Relaxed structures: Cu2GeS2Te

In Cu2GeS2Te, a fraction x of the Ge atoms was replaced by Si. Every composition used one cell of 12 atoms with 2 of these sites, and the atoms and the lattice relaxed.

Cu2GeS2Te (Cm), relaxed in r2SCAN:
{"group": "Cm", "cell": {"a": 6.803, "b": 11.465, "c": 3.934, "beta": 125.33}, "sites": [["Cu", "4b", 0.4997, 0.1847, 0.9998], ["Ge", "2a", 0.4127, 0.5, 0.9128], ["S", "4b", 0.2138, 0.3295, 0.7137], ["Te", "2a", 0.2255, 0, 0.7256]]}

Cu2GeS2Te (Cm), relaxed in PBEsol:
{"group": "Cm", "cell": {"a": 6.741, "b": 11.381, "c": 3.903, "beta": 125.37}, "sites": [["Cu", "4b", 0.0009, 0.315, 0.0009], ["Ge", "2a", 0.4114, 0.5, 0.9116], ["S", "4b", 0.2113, 0.3268, 0.7111], ["Te", "2a", 0.2297, 0, 0.7297]]}

Cu2GeS2Te (Cm), relaxed in r2SCAN+SOC:
{"group": "Cm", "cell": {"a": 6.804, "b": 11.464, "c": 3.935, "beta": 125.33}, "sites": [["Cu", "4b", 0.4999, 0.1849, 0.9999], ["Ge", "2a", 0.4126, 0.5, 0.9127], ["S", "4b", 0.2136, 0.3294, 0.7135], ["Te", "2a", 0.2256, 0, 0.7257]]}

Cu4SiGeS4Te2 (Cm), relaxed in PBEsol:
{"group": "Cm", "cell": {"a": 6.719, "b": 11.259, "c": 6.719, "beta": 109.41}, "sites": [["Cu", "4b", 0.0004, 0.3148, 0.0008], ["Cu", "4b", 0.4979, 0.3171, 0.5012], ["Ge", "2a", 0.0452, 0.5, 0.4548], ["S", "4b", 0.1414, 0.1657, 0.8586], ["S", "4b", 0.1437, 0.3251, 0.3563], ["Si", "2a", 0.0445, 0, 0.9551], ["Te", "2a", 0.1336, 0, 0.3546], ["Te", "2a", 0.1445, 0.5, 0.8668]]}

Cu4SiGeS4Te2 (Cm), relaxed in r2SCAN+SOC:
{"group": "Cm", "cell": {"a": 6.783, "b": 11.349, "c": 6.782, "beta": 109.55}, "sites": [["Cu", "4b", 0.0012, 0.3151, 0.001], ["Cu", "4b", 0.4984, 0.3171, 0.4998], ["Ge", "2a", 0.0444, 0.5, 0.4556], ["S", "4b", 0.1399, 0.1633, 0.8597], ["S", "4b", 0.1429, 0.3278, 0.3577], ["Si", "2a", 0.0441, 0, 0.9554], ["Te", "2a", 0.1355, 0, 0.353], ["Te", "2a", 0.1462, 0.5, 0.8648]]}

Cu2SiS2Te (Imm2), relaxed in PBEsol:
{"group": "Imm2", "cell": {"a": 3.859, "b": 11.143, "c": 5.471}, "sites": [["Cu", "4d", 0, 0.1831, 0.9974], ["S", "4d", 0, 0.3325, 0.2815], ["Si", "2b", 0, 0.5, 0.091], ["Te", "2a", 0, 0, 0.2858]]}
